Relaxed surfaces of Tc3As7 (Im-3m)

Miller indices refer to the conventional cell with roughly a = 8.8 Å. A slab's termination, or an adsorbate's site, needn't be the most stable one. Unless it was free, the lattice is the bulk crystal's, which may come from another functional.

A (211) slab (42 As and 18 Tc atoms), relaxed in r2SCAN+rVV10:
60
Lattice="7.5693 0 0 0 12.3606 0 0 0 25.1446" pbc="T T F"
As 1.791 3.438 7.118
As 2.875 12.313 7.374
As 3.68 4.516 8.035
As 3.668 7.86 8.187
As 5.794 1.905 8.435
As 0.591 6.208 8.423
As 5.813 10.478 8.432
Tc 5.543 6.211 8.484
Tc 3.383 2.036 8.6
Tc 3.401 10.311 8.633
As 6.704 4.141 9.48
As 6.715 8.243 9.455
Tc 1.711 4.048 9.638
Tc 1.712 8.3 9.658
As 4.2 12.355 9.741
Tc 6.698 12.358 9.706
As 1.21 1.532 9.836
As 1.215 10.793 9.809
As 3.779 3.093 10.826
As 2.46 6.163 10.774
As 4.977 6.177 10.79
As 3.787 9.269 10.841
As 6.309 1.552 11.696
As 6.306 10.81 11.694
Tc 0.808 12.355 11.92
As 0.826 4.128 11.971
Tc 5.847 4.079 11.974
As 0.837 8.228 11.974
Tc 5.853 8.285 11.964
As 3.326 12.357 12.089
As 6.767 6.184 13.055
As 1.697 2.052 13.173
Tc 4.246 2.101 13.171
Tc 1.715 6.186 13.225
As 1.686 10.313 13.17
Tc 4.239 10.256 13.18
As 3.783 4.628 13.449
As 3.786 7.731 13.451
As 6.314 3.088 14.319
As 6.305 9.272 14.304
As 0.063 0.017 14.371
As 5.115 0.003 14.355
As 1.313 4.648 15.308
As 1.308 7.748 15.336
Tc 3.395 6.183 15.439
As 5.893 6.186 15.404
Tc 0.812 2.133 15.506
Tc 0.812 10.241 15.487
As 3.388 2.039 15.665
As 3.377 10.298 15.689
Tc 6.71 4.145 16.545
Tc 6.691 8.23 16.511
As 4.299 4.275 16.71
As 4.28 8.063 16.712
As 1.932 12.333 16.721
Tc 4.55 12.329 16.661
As 6.425 10.681 16.957
As 6.412 1.664 17.11
As 7.217 6.228 17.771
As 0.732 2.742 18.027

A (211) slab (42 As and 18 Tc atoms), relaxed in r2SCAN+rVV10 with the first 20 atoms held:
60
Lattice="7.5693 0 0 0 12.3606 0 0 0 24.2525" pbc="T T F"
As 3.785 3.09 10.788
As 2.509 6.18 10.788
As 5.06 6.18 10.788
As 3.785 9.27 10.788
As 6.308 1.545 11.68
As 6.308 10.816 11.68
Tc 0.799 0 11.919
As 3.359 0 11.991
As 0.836 4.132 11.971
Tc 5.845 4.069 12.007
As 0.836 8.229 11.971
Tc 5.845 8.292 12.007
Tc 4.247 2.111 13.137
Tc 4.247 10.249 13.137
As 1.687 2.049 13.174
Tc 1.724 6.18 13.226
As 6.733 6.18 13.154
As 1.687 10.312 13.174
As 3.785 4.635 13.464
As 3.785 7.725 13.464
As 1.769 3.542 7.133
As 1.769 8.819 7.133
As 7.152 0 7.209
As 2.734 0 7.386
As 3.739 4.483 8.017
As 3.739 7.878 8.017
As 5.837 1.909 8.23
As 5.837 10.452 8.23
As 0.584 6.18 8.347
Tc 5.602 6.18 8.473
Tc 3.35 2.032 8.583
Tc 3.35 10.329 8.583
As 6.742 4.154 9.503
As 6.742 8.206 9.503
Tc 1.729 4.057 9.639
Tc 1.729 8.304 9.639
As 4.233 0 9.679
Tc 6.732 0 9.697
As 1.234 1.56 9.869
As 1.234 10.801 9.869
As 5.081 0 14.324
As 6.299 3.079 14.287
As 6.299 9.281 14.287
As 0.031 0 14.353
As 1.28 4.63 15.375
Tc 3.406 6.18 15.439
As 1.28 7.731 15.375
Tc 0.82 2.096 15.483
Tc 0.82 10.264 15.483
As 3.388 2.085 15.643
As 5.949 6.18 15.569
As 3.388 10.276 15.643
Tc 6.678 4.009 16.446
Tc 6.678 8.351 16.446
As 1.912 0 16.632
Tc 4.555 0 16.667
As 4.306 4.31 16.746
As 4.306 8.051 16.746
As 6.382 1.653 16.953
As 6.382 10.707 16.953

A (110) slab (28 As and 12 Tc atoms), relaxed in r2SCAN+rVV10 with the first 16 atoms held:
40
Lattice="7.5693 0 0 -2.5231 7.1364 0 0 0 26.2971" pbc="T T F"
Tc 0.799 1.13 11.352
As 3.359 1.203 11.352
As 0.014 3.568 11.352
As 5.032 3.568 11.352
As 1.687 5.934 11.352
Tc 4.247 6.006 11.352
As 6.308 0.892 12.897
As -1.262 6.244 12.897
As 1.687 2.385 13.4
As 3.359 4.751 13.4
Tc 4.247 2.349 13.463
Tc 0.799 4.787 13.463
As 3.785 0 14.442
As -1.262 3.568 14.442
Tc 5.845 1.219 15.421
Tc -0.799 5.917 15.421
As 0.772 1.092 7.171
As 4.274 6.044 7.171
Tc 5.96 1.138 7.527
Tc -0.914 5.999 7.527
As 3.785 0 8.171
As -1.262 3.568 8.171
As 1.721 2.434 9.236
As 3.325 4.702 9.236
Tc 4.3 2.312 9.328
Tc 0.746 4.825 9.328
As 6.337 0.871 9.868
As -1.291 6.265 9.868
As 0.815 1.152 15.473
As 4.232 5.984 15.473
As 3.791 2.672 16.007
As 1.255 4.465 16.007
Tc 1.699 2.403 17.39
Tc 3.347 4.733 17.39
As 2.422 0.01 17.614
As -0.798 2.287 17.614
As 5.844 4.85 17.614
As 2.624 7.126 17.614
As 3.498 2.879 19.119
As 1.548 4.258 19.119

A (111) slab (70 As and 30 Tc atoms), relaxed in r2SCAN+rVV10:
100
Lattice="12.3606 0 0 6.1803 10.7046 0 0 0 27.0272" pbc="T T F"
As 0 0 7.513
As 12.361 4.988 7.836
As 10.5 8.21 7.836
As 14.221 8.21 7.836
Tc 2.246 1.297 8.215
Tc 10.114 1.297 8.215
Tc 6.18 8.111 8.215
As 4.675 0.719 8.514
As 7.686 0.719 8.514
As 2.96 3.689 8.514
As 9.4 3.689 8.514
As 4.466 6.296 8.514
As 7.895 6.296 8.514
As 12.361 2.486 8.799
As 8.333 9.461 8.799
As 16.388 9.461 8.799
Tc 10.333 5.966 9.044
Tc 14.388 5.966 9.044
Tc 12.361 9.477 9.044
As 6.18 3.568 9.614
As 12.361 7.136 9.778
Tc 6.18 1.086 10.585
As 2.062 1.191 10.592
As 10.298 1.191 10.592
Tc 4.031 4.809 10.585
Tc 8.33 4.809 10.585
As 6.18 8.323 10.592
As 10.828 4.449 11.002
As 13.893 4.449 11.002
As 9.267 7.153 11.002
As 15.454 7.153 11.002
As 10.799 9.807 11.002
As 13.922 9.807 11.002
As 4.16 2.402 11.386
As 8.201 2.402 11.386
Tc 12.361 2.427 11.446
As 6.18 5.901 11.386
Tc 8.283 9.491 11.446
Tc 16.439 9.491 11.446
As 0 0 12.207
As 12.361 7.136 12.303
As 6.18 1.203 13.088
Tc 12.361 4.704 13.071
As 4.132 4.751 13.088
As 8.228 4.751 13.088
Tc 10.254 8.352 13.071
Tc 14.467 8.352 13.071
As 3.091 0 13.514
As 9.269 0 13.514
As 1.546 2.677 13.514
As 10.815 2.677 13.514
As 4.635 8.028 13.514
As 7.726 8.028 13.514
As 10.312 5.954 13.94
As 14.409 5.954 13.94
As 12.361 9.501 13.94
Tc 4.074 2.352 13.956
Tc 8.286 2.352 13.956
Tc 6.18 6 13.956
As 6.18 3.568 14.724
As 0 0 14.82
Tc 2.102 1.214 15.581
Tc 10.258 1.214 15.581
As 12.361 4.804 15.641
Tc 6.18 8.277 15.581
As 10.34 8.303 15.641
As 14.381 8.303 15.641
As 4.619 0.897 16.025
As 7.742 0.897 16.025
As 3.087 3.552 16.025
As 9.274 3.552 16.025
As 4.648 6.256 16.025
As 7.713 6.256 16.025
As 12.361 2.381 16.436
Tc 10.211 5.895 16.442
Tc 14.51 5.895 16.442
As 8.243 9.514 16.436
As 16.479 9.514 16.436
Tc 12.361 9.619 16.442
As 6.18 3.568 17.249
As 12.361 7.136 17.413
Tc 6.18 1.227 17.984
Tc 4.153 4.739 17.984
Tc 8.208 4.739 17.984
As 2.153 1.243 18.228
As 10.207 1.243 18.228
As 6.18 8.218 18.228
As 10.646 4.408 18.513
As 14.075 4.408 18.513
As 9.141 7.015 18.513
As 15.581 7.015 18.513
As 10.855 9.985 18.513
As 13.866 9.985 18.513
Tc 12.361 2.594 18.812
Tc 8.426 9.408 18.812
Tc 16.295 9.408 18.812
As 4.32 2.494 19.192
As 8.041 2.494 19.192
As 6.18 5.716 19.192
As 0 0 19.515

A (321) slab (70 As and 30 Tc atoms), relaxed in r2SCAN+rVV10 with the first 36 atoms held:
100
Lattice="7.5693 0 0 -2.5231 18.8811 0 0 0 26.9071" pbc="T T F"
As 5.883 0.439 11.892
Tc 3.322 0.494 11.939
As 4.21 13.024 11.905
Tc -0.799 13.093 11.881
As 3.785 3.034 12.095
As 1.262 7.755 12.095
Tc 5.845 4.507 12.621
As 0.836 4.493 12.692
As 3.785 6.069 12.679
As -0.014 10.789 12.679
As 2.537 10.789 12.679
As -1.262 15.509 12.679
As 1.687 17.085 12.666
Tc 4.247 17.072 12.737
As 1.262 13.824 13.263
As -1.262 18.544 13.263
Tc 1.724 2.203 13.419
As 6.733 2.258 13.467
Tc 3.322 8.486 13.477
As 5.883 8.554 13.454
As -0.836 6.281 14.241
Tc 1.724 6.35 14.217
As 5.883 12.577 14.228
Tc 3.322 12.632 14.275
As 3.785 1.011 14.431
As 3.785 15.172 14.431
As 2.509 4.046 15.015
As 5.06 4.046 15.015
As 1.262 8.766 15.015
As 4.21 10.342 15.002
Tc -1.724 16.645 14.957
As 0.836 16.631 15.028
As 3.785 18.207 15.015
Tc -0.799 10.328 15.073
As 3.785 7.08 15.599
As 1.262 11.801 15.599
As 0.684 13.82 7.175
As -1.374 16.43 7.498
Tc -1.678 14.001 7.57
As -0.949 11.647 7.907
As 3.588 10.517 7.951
As 1.132 0.81 8.094
As 0.507 5.348 8.073
Tc 0.454 18.004 8.088
As 3.116 17.982 8.067
Tc 1.524 11.804 8.203
As 3.708 13.17 8.451
As -0.943 8.457 8.614
As 1.636 15.786 8.661
As 3.315 3.34 8.828
Tc 4.21 15.7 8.861
Tc 0.886 3.128 8.998
As 3.438 7.142 9.399
As 4.179 0.931 9.466
Tc 6.751 0.957 9.628
As 1.197 9.707 9.592
Tc 0.91 7.16 9.694
As -1.272 14.512 9.843
As 6.269 3.384 10.237
As 5.853 11.217 10.311
Tc 3.276 11.298 10.322
As 4.994 17.555 10.344
As 1.718 4.951 10.422
Tc 4.2 4.958 10.427
As 1.23 12.836 10.362
As -0.063 17.549 10.377
As 6.294 6.402 10.852
As 1.27 1.687 10.965
As 4.191 8.969 11.041
Tc -0.775 8.944 11.108
Tc 0.799 15.263 11.129
As 3.327 15.313 11.13
Tc 5.832 1.744 15.738
As -0.834 14.399 15.742
Tc 1.693 14.366 15.72
As 0.819 1.797 15.905
Tc 1.665 18.446 16.418
Tc 5.842 5.939 16.547
As 0.845 5.82 16.674
As -0.797 18.286 16.717
As 3.785 13.232 16.769
As 6.37 8.44 16.859
Tc 1.968 3.615 17.28
Tc 0.894 9.948 17.263
As 3.373 9.918 17.264
As 3.842 1.882 17.399
As 6.967 3.605 17.375
As -1.185 11.472 17.373
As 2.381 16.215 17.44
As 5.245 16.2 17.431
Tc -1.676 13.832 17.918
As 3.859 5.178 18.041
Tc 4.186 7.708 17.972
As 5.77 0.688 18.101
As 0.792 14.174 18.13
As 1.767 7.815 18.159
Tc 4.246 11.69 18.65
As 1.828 11.66 18.83
As 5.773 6.02 19.134
As 4.739 9.542 19.56

A (211) slab (28 As and 12 Tc atoms), relaxed in RPBE:
40
Lattice="7.675 0 0 0 12.5333 0 0 0 21.6761" pbc="T T F"
As 6.872 9.806 7.141
As 0.322 6.201 7.366
As 1.161 10.844 8.038
As 1.139 1.686 8.238
Tc 3.063 0.033 8.486
As 5.716 0.047 8.451
As 3.333 4.345 8.48
As 3.297 8.202 8.479
Tc 0.871 4.17 8.624
Tc 0.835 8.338 8.574
As 4.269 2.087 9.493
As 4.233 10.485 9.484
Tc 6.844 2.131 9.737
As 1.72 6.264 9.681
Tc 4.229 6.269 9.737
Tc 6.827 10.385 9.688
As 6.354 4.666 9.866
As 6.343 7.821 9.871
As 1.258 9.428 10.807
As 0.02 12.511 10.812
As 2.539 0.023 10.864
As 1.3 3.105 10.869
As 3.891 4.712 11.805
As 3.879 7.867 11.811
Tc 6.004 6.264 11.94
Tc 3.389 10.403 11.94
Tc 3.407 2.148 11.988
As 0.839 6.27 11.995
As 6 2.048 12.192
As 5.964 10.446 12.183
Tc 1.723 4.196 13.102
Tc 1.687 8.364 13.052
As 6.936 4.331 13.197
As 6.9 8.189 13.196
As 4.517 12.486 13.225
Tc 7.171 12.501 13.19
As 1.42 10.847 13.438
As 1.397 1.69 13.638
As 2.236 6.332 14.31
As 3.361 2.727 14.535

A (211) slab with H added as an adsorbate (28 As, 1 H and 12 Tc atoms), relaxed in RPBE with the first 22 atoms held:
41
Lattice="7.675 0 0 0 12.5333 0 0 0 21.6761" pbc="T T F"
As 6.872 9.806 5.891
As 0.322 6.201 6.116
As 1.161 10.844 6.788
As 1.139 1.686 6.988
Tc 3.063 0.033 7.236
As 5.716 0.047 7.201
As 3.333 4.345 7.23
As 3.297 8.202 7.229
Tc 0.835 8.338 7.324
Tc 0.871 4.17 7.374
As 4.269 2.087 8.243
As 4.233 10.485 8.234
As 1.72 6.264 8.431
Tc 6.827 10.385 8.438
Tc 6.844 2.131 8.487
Tc 4.229 6.269 8.487
As 6.354 4.666 8.616
As 6.343 7.821 8.621
As 2.539 0.023 9.614
As 1.3 3.105 9.619
As 1.258 9.428 9.557
As 0.02 12.511 9.562
As 3.886 4.705 10.563
As 3.863 7.854 10.556
Tc 3.41 2.144 10.733
As 0.833 6.253 10.745
Tc 5.997 6.254 10.692
Tc 3.376 10.388 10.692
As 5.984 2.049 10.899
As 5.946 10.415 10.945
Tc 1.679 8.342 11.802
Tc 1.71 4.175 11.853
As 6.923 4.304 11.945
As 6.893 8.168 11.953
As 4.473 12.483 11.963
Tc 7.119 12.478 11.99
As 1.424 10.816 12.228
As 1.425 1.648 12.357
H 6.695 1.065 13.146
As 2.218 6.319 13.07
As 3.326 2.719 13.311

A (211) slab with H added as an adsorbate (28 As, 1 H and 12 Tc atoms), relaxed in RPBE with the first 22 atoms held:
41
Lattice="7.675 0 0 0 12.5333 0 0 0 21.6761" pbc="T T F"
As 6.872 9.806 5.891
As 0.322 6.201 6.116
As 1.161 10.844 6.788
As 1.139 1.686 6.988
Tc 3.063 0.033 7.236
As 5.716 0.047 7.201
As 3.333 4.345 7.23
As 3.297 8.202 7.229
Tc 0.835 8.338 7.324
Tc 0.871 4.17 7.374
As 4.269 2.087 8.243
As 4.233 10.485 8.234
As 1.72 6.264 8.431
Tc 6.827 10.385 8.438
Tc 6.844 2.131 8.487
Tc 4.229 6.269 8.487
As 6.354 4.666 8.616
As 6.343 7.821 8.621
As 2.539 0.023 9.614
As 1.3 3.105 9.619
As 1.258 9.428 9.557
As 0.02 12.511 9.562
As 3.877 7.835 10.514
As 3.888 4.707 10.555
Tc 3.4 2.15 10.737
Tc 6 6.273 10.699
Tc 3.357 10.384 10.726
As 0.835 6.282 10.756
As 5.984 2.064 10.925
As 5.944 10.448 10.917
Tc 1.701 8.37 11.809
Tc 1.721 4.203 11.853
As 6.931 4.332 11.948
Tc 7.14 12.508 11.939
As 6.879 8.191 11.986
As 4.507 12.495 11.992
As 1.297 10.878 12.157
H 3.263 9.468 12.268
As 1.387 1.699 12.374
As 2.252 6.331 13.071
As 3.35 2.724 13.289

A (211) slab with H added as an adsorbate (28 As, 1 H and 12 Tc atoms), relaxed in RPBE with the first 22 atoms held:
41
Lattice="7.675 0 0 0 12.5333 0 0 0 21.6761" pbc="T T F"
As 6.872 9.806 5.891
As 0.322 6.201 6.116
As 1.161 10.844 6.788
As 1.139 1.686 6.988
Tc 3.063 0.033 7.236
As 5.716 0.047 7.201
As 3.333 4.345 7.23
As 3.297 8.202 7.229
Tc 0.835 8.338 7.324
Tc 0.871 4.17 7.374
As 4.269 2.087 8.243
As 4.233 10.485 8.234
As 1.72 6.264 8.431
Tc 6.827 10.385 8.438
Tc 6.844 2.131 8.487
Tc 4.229 6.269 8.487
As 6.354 4.666 8.616
As 6.343 7.821 8.621
As 2.539 0.023 9.614
As 1.3 3.105 9.619
As 1.258 9.428 9.557
As 0.02 12.511 9.562
As 3.886 4.737 10.57
As 3.89 7.847 10.594
Tc 3.397 2.155 10.741
As 0.823 6.291 10.721
Tc 5.996 6.284 10.675
Tc 3.396 10.403 10.691
As 5.994 2.064 10.947
As 5.98 10.429 10.928
Tc 1.703 4.212 11.845
Tc 1.686 8.38 11.781
Tc 7.169 12.508 11.939
As 6.908 4.385 11.971
As 4.518 12.486 11.958
As 6.826 8.276 12.066
As 1.411 10.841 12.201
As 1.364 1.718 12.391
As 2.106 6.352 13.075
As 3.357 2.724 13.269
H 6.236 8.438 13.488
